Relaxed point defects in ReTa3 (Fm-3m)

Each is one defect in a periodic cell, named by the atoms that it adds and removes. Nearby atoms may have rearranged, and its site needn't be the most stable one. Unless it was free, the lattice is the bulk crystal's, which may come from another functional.

One interstitial H atom (HRe8Ta24), relaxed in r2SCAN with the lattice free:
33
Lattice="-6.4741 -0.0066 6.4774 -6.4675 6.4718 0 -6.4741 -0.0066 -6.4774" pbc="T T T"
Re -6.477 0.016 -6.452
Re -9.708 3.251 -6.456
Ta -8.086 1.641 -4.841
Ta -11.325 4.868 -4.836
Ta -6.47 0.015 -3.221
Re -9.676 0.083 -3.221
Re -12.941 3.247 -3.221
Re -6.478 3.25 -3.221
Ta -9.703 3.253 -3.221
Ta -11.328 1.634 -1.6
Ta -8.086 1.641 -1.601
Ta -4.853 1.634 -1.601
Ta -14.552 4.864 -1.595
Ta -11.325 4.868 -1.605
Ta -8.09 4.872 -1.601
Ta -9.713 0.011 0.016
Re -6.477 0.016 0.011
Ta -3.238 0.018 0.02
Ta -12.951 3.242 0.01
Ta -6.477 3.249 0.026
Re -9.708 3.251 0.015
Ta -11.327 1.627 1.637
Ta -8.086 1.627 1.632
Ta -4.854 1.641 1.636
Ta -14.565 4.865 1.637
Ta -11.355 4.865 1.591
Ta -8.078 4.871 1.631
Re -9.709 0.009 3.257
Ta -6.477 0.017 3.257
Ta -9.695 3.212 3.257
H -10.427 4.943 3.257
Ta -8.086 1.627 4.881
Ta -11.355 4.865 4.923
